Relaxed structures from a DFT study of Si3N4 (P63/m); β-Si3N4-type structure, in shear on (11-20) along [0001]

They can include metastable forms, forms that only their symmetry keeps from distorting, and reference structures, such as a clean host or a free molecule. Many lattices were held, and may come from another functional.

The crystal (Si3N4), relaxed in r2SCAN with its shear strain held at 1.4% and its other strains free:
{"group": "P-1", "cell": {"a": 2.904, "b": 7.604, "c": 7.604, "alpha": 120.0, "beta": 90.4, "gamma": 90.4}, "sites": [["N", "2i", 0.2449, 0.701, 0.0312], ["N", "2i", 0.25, 0.3334, 0.6667], ["N", "2i", 0.2509, 0.9688, 0.6696], ["N", "2i", 0.2542, 0.3303, 0.2991], ["Si", "2i", 0.2455, 0.594, 0.7694], ["Si", "2i", 0.2519, 0.2306, 0.8246], ["Si", "2i", 0.2526, 0.1754, 0.4061]]}

The crystal (Si3N4), relaxed in r2SCAN with its shear strain held at 3.5% and its other strains free:
{"group": "P-1", "cell": {"a": 2.903, "b": 7.605, "c": 7.606, "alpha": 119.98, "beta": 91.0, "gamma": 91.0}, "sites": [["N", "2i", 0.2372, 0.701, 0.0312], ["N", "2i", 0.25, 0.3336, 0.6669], ["N", "2i", 0.2521, 0.9688, 0.6693], ["N", "2i", 0.2607, 0.33, 0.299], ["Si", "2i", 0.2387, 0.5941, 0.7694], ["Si", "2i", 0.2548, 0.2306, 0.8245], ["Si", "2i", 0.2565, 0.1755, 0.4064]]}

The crystal (Si3N4), relaxed in r2SCAN with its shear strain held at 7% and its other strains free:
{"group": "P-1", "cell": {"a": 2.898, "b": 7.607, "c": 7.616, "alpha": 119.91, "beta": 92.0, "gamma": 92.01}, "sites": [["N", "2i", 0.2241, 0.7012, 0.0309], ["N", "2i", 0.2501, 0.3346, 0.6677], ["N", "2i", 0.2543, 0.969, 0.6683], ["N", "2i", 0.2715, 0.329, 0.2989], ["Si", "2i", 0.2273, 0.5947, 0.7697], ["Si", "2i", 0.2598, 0.2306, 0.8245], ["Si", "2i", 0.2631, 0.1759, 0.4075]]}

The crystal (Si3N4), relaxed in r2SCAN with its shear strain held at 10.5% and its other strains free:
{"group": "P-1", "cell": {"a": 2.891, "b": 7.612, "c": 7.63, "alpha": 119.81, "beta": 92.98, "gamma": 93.03}, "sites": [["N", "2i", 0.2105, 0.7013, 0.0304], ["N", "2i", 0.2503, 0.336, 0.6688], ["N", "2i", 0.2566, 0.9695, 0.6669], ["N", "2i", 0.2828, 0.3276, 0.2989], ["Si", "2i", 0.2154, 0.5954, 0.7699], ["Si", "2i", 0.2651, 0.2306, 0.8244], ["Si", "2i", 0.2696, 0.1764, 0.4092]]}

The crystal (Si3N4), relaxed in r2SCAN with its shear strain held at 14% and its other strains free:
{"group": "P-1", "cell": {"a": 2.881, "b": 7.619, "c": 7.648, "alpha": 119.66, "beta": 93.95, "gamma": 94.05}, "sites": [["N", "2i", 0.1963, 0.7013, 0.0294], ["N", "2i", 0.2504, 0.3377, 0.6703], ["N", "2i", 0.259, 0.9701, 0.6653], ["N", "2i", 0.2947, 0.326, 0.2992], ["Si", "2i", 0.2029, 0.596, 0.77], ["Si", "2i", 0.2707, 0.2306, 0.8246], ["Si", "2i", 0.2763, 0.1769, 0.4113]]}

The crystal (Si3N4), relaxed in r2SCAN with its shear strain held at 17.5% and its other strains free:
{"group": "P-1", "cell": {"a": 2.868, "b": 7.631, "c": 7.669, "alpha": 119.48, "beta": 94.9, "gamma": 95.08}, "sites": [["N", "2i", 0.1814, 0.7011, 0.0282], ["N", "2i", 0.25, 0.3396, 0.672], ["N", "2i", 0.2619, 0.971, 0.6634], ["N", "2i", 0.3074, 0.3243, 0.2996], ["Si", "2i", 0.1896, 0.5966, 0.77], ["Si", "2i", 0.2767, 0.2308, 0.8248], ["Si", "2i", 0.2828, 0.1777, 0.4138]]}

The crystal (Si3N4), relaxed in r2SCAN with its shear strain held at 21% and its other strains free:
{"group": "P-1", "cell": {"a": 2.854, "b": 7.642, "c": 7.682, "alpha": 119.14, "beta": 95.86, "gamma": 96.1}, "sites": [["N", "2i", 0.1662, 0.7001, 0.0262], ["N", "2i", 0.2478, 0.341, 0.6733], ["N", "2i", 0.2645, 0.9725, 0.6627], ["N", "2i", 0.3224, 0.3232, 0.3009], ["Si", "2i", 0.1741, 0.5962, 0.769], ["Si", "2i", 0.2824, 0.2312, 0.8255], ["Si", "2i", 0.2901, 0.1779, 0.4161]]}

The crystal (Si3N4), relaxed in r2SCAN with its shear strain held at 24.5% and its other strains free:
{"group": "P-1", "cell": {"a": 2.838, "b": 7.655, "c": 7.663, "alpha": 118.13, "beta": 97.31, "gamma": 97.07}, "sites": [["N", "2i", 0.0371, 0.0196, 0.6971], ["N", "2i", 0.1278, 0.6749, 0.9763], ["N", "2i", 0.3961, 0.6878, 0.6624], ["N", "2i", 0.4317, 0.3321, 0.6742], ["Si", "2i", 0.1199, 0.2406, 0.4185], ["Si", "2i", 0.3891, 0.828, 0.2326], ["Si", "2i", 0.46, 0.4051, 0.1733]]}

The crystal (Si3N4), relaxed in r2SCAN with its shear strain held at 28% and its other strains free:
{"group": "P-1", "cell": {"a": 2.818, "b": 7.658, "c": 7.664, "alpha": 118.85, "beta": 95.16, "gamma": 97.63}, "sites": [["N", "2i", 0.0562, 0.0166, 0.693], ["N", "2i", 0.1234, 0.6759, 0.9792], ["N", "2i", 0.4039, 0.6863, 0.6642], ["N", "2i", 0.4569, 0.3315, 0.6723], ["Si", "2i", 0.1068, 0.2445, 0.4225], ["Si", "2i", 0.3728, 0.8295, 0.2351], ["Si", "2i", 0.4527, 0.4039, 0.1719]]}

The crystal (Si3N4), relaxed in r2SCAN with its shear strain held at 26.25% and its other strains free:
{"group": "P-1", "cell": {"a": 2.828, "b": 7.657, "c": 7.659, "alpha": 118.39, "beta": 97.46, "gamma": 96.24}, "sites": [["N", "2i", 0.0459, 0.6954, 0.0181], ["N", "2i", 0.1237, 0.9776, 0.6755], ["N", "2i", 0.3974, 0.6629, 0.6869], ["N", "2i", 0.44, 0.6738, 0.3319], ["Si", "2i", 0.1154, 0.4202, 0.2423], ["Si", "2i", 0.3809, 0.2337, 0.8286], ["Si", "2i", 0.4589, 0.1727, 0.4046]]}

The crystal (Si3N4), relaxed in PBEsol with its shear strain held at 1.4% and its other strains free:
{"group": "P-1", "cell": {"a": 2.911, "b": 7.629, "c": 7.629, "alpha": 120.0, "beta": 90.4, "gamma": 90.4}, "sites": [["N", "2i", 0.2448, 0.6996, 0.0296], ["N", "2i", 0.25, 0.3334, 0.6667], ["N", "2i", 0.2507, 0.9704, 0.6699], ["N", "2i", 0.2545, 0.3299, 0.3004], ["Si", "2i", 0.2453, 0.5937, 0.7676], ["Si", "2i", 0.252, 0.2325, 0.8261], ["Si", "2i", 0.2528, 0.1739, 0.4064]]}

The crystal (Si3N4), relaxed in PBEsol with its shear strain held at 3.5% and its other strains free:
{"group": "P-1", "cell": {"a": 2.91, "b": 7.63, "c": 7.632, "alpha": 119.98, "beta": 91.0, "gamma": 91.0}, "sites": [["N", "2i", 0.2369, 0.6997, 0.0295], ["N", "2i", 0.25, 0.3337, 0.6669], ["N", "2i", 0.2521, 0.9705, 0.6696], ["N", "2i", 0.261, 0.3296, 0.3003], ["Si", "2i", 0.2384, 0.5938, 0.7676], ["Si", "2i", 0.2548, 0.2324, 0.826], ["Si", "2i", 0.2568, 0.174, 0.4068]]}

The crystal (Si3N4), relaxed in PBEsol with its shear strain held at 7% and its other strains free:
{"group": "P-1", "cell": {"a": 2.905, "b": 7.632, "c": 7.642, "alpha": 119.92, "beta": 92.0, "gamma": 92.01}, "sites": [["N", "2i", 0.2235, 0.6999, 0.0293], ["N", "2i", 0.2501, 0.3347, 0.6677], ["N", "2i", 0.2541, 0.9707, 0.6685], ["N", "2i", 0.2723, 0.3286, 0.3001], ["Si", "2i", 0.2264, 0.5944, 0.768], ["Si", "2i", 0.2599, 0.2324, 0.8259], ["Si", "2i", 0.2637, 0.1745, 0.408]]}

The crystal (Si3N4), relaxed in PBEsol with its shear strain held at 10.5% and its other strains free:
{"group": "P-1", "cell": {"a": 2.898, "b": 7.636, "c": 7.656, "alpha": 119.81, "beta": 92.98, "gamma": 93.03}, "sites": [["N", "2i", 0.2095, 0.7002, 0.0288], ["N", "2i", 0.2502, 0.3362, 0.669], ["N", "2i", 0.2563, 0.971, 0.6668], ["N", "2i", 0.2841, 0.3271, 0.3], ["Si", "2i", 0.2139, 0.5952, 0.7683], ["Si", "2i", 0.2654, 0.2323, 0.8258], ["Si", "2i", 0.2707, 0.175, 0.4099]]}

The crystal (Si3N4), relaxed in PBEsol with its shear strain held at 14% and its other strains free:
{"group": "P-1", "cell": {"a": 2.888, "b": 7.641, "c": 7.673, "alpha": 119.65, "beta": 93.94, "gamma": 94.06}, "sites": [["N", "2i", 0.1948, 0.7003, 0.028], ["N", "2i", 0.2503, 0.338, 0.6705], ["N", "2i", 0.2586, 0.9717, 0.6651], ["N", "2i", 0.2966, 0.3253, 0.3002], ["Si", "2i", 0.2007, 0.5959, 0.7684], ["Si", "2i", 0.2713, 0.2322, 0.8259], ["Si", "2i", 0.2779, 0.1757, 0.4122]]}

The crystal (Si3N4), relaxed in PBEsol with its shear strain held at 17.5% and its other strains free:
{"group": "P-1", "cell": {"a": 2.875, "b": 7.651, "c": 7.692, "alpha": 119.46, "beta": 94.89, "gamma": 95.1}, "sites": [["N", "2i", 0.1794, 0.7003, 0.0268], ["N", "2i", 0.2501, 0.3402, 0.6724], ["N", "2i", 0.2612, 0.9725, 0.663], ["N", "2i", 0.3101, 0.3234, 0.3006], ["Si", "2i", 0.1865, 0.5966, 0.7684], ["Si", "2i", 0.2776, 0.2322, 0.826], ["Si", "2i", 0.285, 0.1766, 0.415]]}

The crystal (Si3N4), relaxed in PBEsol with its shear strain held at 21% and its other strains free:
{"group": "P-1", "cell": {"a": 2.86, "b": 7.661, "c": 7.705, "alpha": 119.14, "beta": 95.82, "gamma": 96.15}, "sites": [["N", "2i", 0.1636, 0.6994, 0.0249], ["N", "2i", 0.2478, 0.3417, 0.6738], ["N", "2i", 0.2638, 0.974, 0.6621], ["N", "2i", 0.3264, 0.3224, 0.302], ["Si", "2i", 0.1694, 0.5961, 0.7674], ["Si", "2i", 0.2836, 0.2326, 0.8268], ["Si", "2i", 0.2929, 0.1769, 0.4175]]}

The crystal (Si3N4), relaxed in PBEsol with its shear strain held at 24.5% and its other strains free:
{"group": "P-1", "cell": {"a": 2.843, "b": 7.672, "c": 7.685, "alpha": 118.12, "beta": 97.28, "gamma": 97.12}, "sites": [["N", "2i", 0.0418, 0.0176, 0.6957], ["N", "2i", 0.1262, 0.6757, 0.9777], ["N", "2i", 0.3968, 0.6857, 0.6619], ["N", "2i", 0.4337, 0.3319, 0.6745], ["Si", "2i", 0.1176, 0.2433, 0.4203], ["Si", "2i", 0.3839, 0.8294, 0.2346], ["Si", "2i", 0.46, 0.4051, 0.172]]}

The crystal (Si3N4), relaxed in PBEsol with its shear strain held at 27.12% and its other strains free:
{"group": "P-1", "cell": {"a": 2.827, "b": 7.659, "c": 7.692, "alpha": 117.71, "beta": 98.22, "gamma": 97.27}, "sites": [["N", "2i", 0.1484, 0.6964, 0.0199], ["N", "2i", 0.2044, 0.3401, 0.6711], ["N", "2i", 0.256, 0.9793, 0.6639], ["N", "2i", 0.3654, 0.3232, 0.3082], ["Si", "2i", 0.1362, 0.5948, 0.7634], ["Si", "2i", 0.2765, 0.233, 0.8291], ["Si", "2i", 0.3207, 0.177, 0.4249]]}

The crystal (Si3N4), relaxed in PBEsol with its shear strain held at 26.25% and its other strains free:
{"group": "P-1", "cell": {"a": 2.833, "b": 7.667, "c": 7.688, "alpha": 118.51, "beta": 96.2, "gamma": 97.38}, "sites": [["N", "2i", 0.0512, 0.0159, 0.6935], ["N", "2i", 0.1247, 0.6764, 0.9793], ["N", "2i", 0.4004, 0.6847, 0.6626], ["N", "2i", 0.4488, 0.3316, 0.6733], ["Si", "2i", 0.1115, 0.2459, 0.4228], ["Si", "2i", 0.3762, 0.8304, 0.2358], ["Si", "2i", 0.4557, 0.4043, 0.1712]]}

The crystal (Si3N4), relaxed in RPBE with its shear strain held at 1.4% and its other strains free:
{"group": "P-1", "cell": {"a": 2.938, "b": 7.697, "c": 7.697, "alpha": 120.0, "beta": 90.39, "gamma": 90.41}, "sites": [["N", "2i", 0.245, 0.7015, 0.0314], ["N", "2i", 0.25, 0.3334, 0.6667], ["N", "2i", 0.2507, 0.9686, 0.67], ["N", "2i", 0.2543, 0.3299, 0.2985], ["Si", "2i", 0.2454, 0.594, 0.7696], ["Si", "2i", 0.2519, 0.2304, 0.8244], ["Si", "2i", 0.2527, 0.1756, 0.4061]]}

The crystal (Si3N4), relaxed in RPBE with its shear strain held at 3.5% and its other strains free:
{"group": "P-1", "cell": {"a": 2.937, "b": 7.698, "c": 7.699, "alpha": 119.98, "beta": 91.0, "gamma": 91.0}, "sites": [["N", "2i", 0.2373, 0.7015, 0.0313], ["N", "2i", 0.25, 0.3336, 0.6669], ["N", "2i", 0.2521, 0.9687, 0.6697], ["N", "2i", 0.2606, 0.3296, 0.2985], ["Si", "2i", 0.2388, 0.5942, 0.7696], ["Si", "2i", 0.2548, 0.2304, 0.8244], ["Si", "2i", 0.2564, 0.1757, 0.4064]]}

The crystal (Si3N4), relaxed in RPBE with its shear strain held at 7% and its other strains free:
{"group": "P-1", "cell": {"a": 2.932, "b": 7.701, "c": 7.709, "alpha": 119.91, "beta": 92.0, "gamma": 92.01}, "sites": [["N", "2i", 0.2243, 0.7017, 0.0311], ["N", "2i", 0.2501, 0.3346, 0.6676], ["N", "2i", 0.2542, 0.9689, 0.6688], ["N", "2i", 0.2714, 0.3287, 0.2983], ["Si", "2i", 0.2273, 0.5947, 0.7699], ["Si", "2i", 0.2598, 0.2304, 0.8243], ["Si", "2i", 0.263, 0.176, 0.4075]]}

The crystal (Si3N4), relaxed in RPBE with its shear strain held at 10.5% and its other strains free:
{"group": "P-1", "cell": {"a": 2.924, "b": 7.706, "c": 7.723, "alpha": 119.8, "beta": 92.98, "gamma": 93.02}, "sites": [["N", "2i", 0.2108, 0.7018, 0.0305], ["N", "2i", 0.2502, 0.3359, 0.6688], ["N", "2i", 0.2563, 0.9693, 0.6673], ["N", "2i", 0.2828, 0.3273, 0.2983], ["Si", "2i", 0.2154, 0.5953, 0.7701], ["Si", "2i", 0.265, 0.2304, 0.8243], ["Si", "2i", 0.2696, 0.1766, 0.4091]]}

The crystal (Si3N4), relaxed in RPBE with its shear strain held at 14% and its other strains free:
{"group": "P-1", "cell": {"a": 2.914, "b": 7.714, "c": 7.74, "alpha": 119.64, "beta": 93.95, "gamma": 94.05}, "sites": [["N", "2i", 0.1967, 0.7018, 0.0296], ["N", "2i", 0.2503, 0.3376, 0.6702], ["N", "2i", 0.2585, 0.9699, 0.6658], ["N", "2i", 0.2948, 0.3257, 0.2986], ["Si", "2i", 0.2027, 0.5959, 0.7702], ["Si", "2i", 0.2706, 0.2304, 0.8244], ["Si", "2i", 0.2765, 0.1771, 0.4112]]}

The crystal (Si3N4), relaxed in RPBE with its shear strain held at 17.5% and its other strains free:
{"group": "P-1", "cell": {"a": 2.901, "b": 7.725, "c": 7.761, "alpha": 119.44, "beta": 94.9, "gamma": 95.07}, "sites": [["N", "2i", 0.182, 0.7017, 0.0285], ["N", "2i", 0.2499, 0.3395, 0.672], ["N", "2i", 0.261, 0.9707, 0.664], ["N", "2i", 0.3078, 0.324, 0.299], ["Si", "2i", 0.1891, 0.5965, 0.7701], ["Si", "2i", 0.2765, 0.2305, 0.8246], ["Si", "2i", 0.2834, 0.1779, 0.4138]]}

The crystal (Si3N4), relaxed in RPBE with its shear strain held at 21% and its other strains free:
{"group": "P-1", "cell": {"a": 2.886, "b": 7.738, "c": 7.776, "alpha": 119.14, "beta": 95.85, "gamma": 96.11}, "sites": [["N", "2i", 0.1669, 0.7008, 0.0266], ["N", "2i", 0.2478, 0.3411, 0.6734], ["N", "2i", 0.2633, 0.9722, 0.6632], ["N", "2i", 0.3233, 0.323, 0.3003], ["Si", "2i", 0.173, 0.5961, 0.7692], ["Si", "2i", 0.2821, 0.2309, 0.8253], ["Si", "2i", 0.2911, 0.1783, 0.416]]}

The crystal (Si3N4), relaxed in RPBE with its shear strain held at 24.5% and its other strains free:
{"group": "P-1", "cell": {"a": 2.869, "b": 7.752, "c": 7.758, "alpha": 118.17, "beta": 97.28, "gamma": 97.07}, "sites": [["N", "2i", 0.0396, 0.02, 0.6976], ["N", "2i", 0.128, 0.6753, 0.976], ["N", "2i", 0.3992, 0.6888, 0.6631], ["N", "2i", 0.4315, 0.3322, 0.6742], ["Si", "2i", 0.1175, 0.2401, 0.4185], ["Si", "2i", 0.3868, 0.8275, 0.2326], ["Si", "2i", 0.46, 0.405, 0.1735]]}

The crystal (Si3N4), relaxed in RPBE with its shear strain held at 26.25% and its other strains free:
{"group": "P-1", "cell": {"a": 2.859, "b": 7.754, "c": 7.754, "alpha": 118.48, "beta": 97.39, "gamma": 96.21}, "sites": [["N", "2i", 0.0495, 0.6958, 0.0186], ["N", "2i", 0.125, 0.9773, 0.6758], ["N", "2i", 0.4023, 0.6637, 0.688], ["N", "2i", 0.4419, 0.6736, 0.3319], ["Si", "2i", 0.1115, 0.4204, 0.242], ["Si", "2i", 0.3779, 0.2339, 0.8282], ["Si", "2i", 0.4573, 0.1728, 0.4044]]}

The crystal (Si3N4), relaxed in RPBE with its shear strain held at 27.56% and its other strains free:
{"group": "P-1", "cell": {"a": 2.851, "b": 7.754, "c": 7.76, "alpha": 118.84, "beta": 95.4, "gamma": 97.49}, "sites": [["N", "2i", 0.0563, 0.0173, 0.6941], ["N", "2i", 0.1253, 0.6761, 0.9784], ["N", "2i", 0.4076, 0.6876, 0.6647], ["N", "2i", 0.4561, 0.3314, 0.6722], ["Si", "2i", 0.1049, 0.2439, 0.4222], ["Si", "2i", 0.373, 0.8291, 0.2347], ["Si", "2i", 0.4521, 0.4041, 0.1724]]}

The crystal (Si3N4), relaxed in RPBE with its shear strain held at 27.12% and its other strains free:
{"group": "P-1", "cell": {"a": 2.854, "b": 7.754, "c": 7.758, "alpha": 118.7, "beta": 95.67, "gamma": 97.48}, "sites": [["N", "2i", 0.0539, 0.0178, 0.6947], ["N", "2i", 0.1248, 0.676, 0.9781], ["N", "2i", 0.4051, 0.6877, 0.6643], ["N", "2i", 0.4504, 0.3317, 0.6728], ["Si", "2i", 0.1077, 0.2432, 0.4215], ["Si", "2i", 0.3747, 0.8287, 0.2343], ["Si", "2i", 0.4545, 0.4041, 0.1725]]}
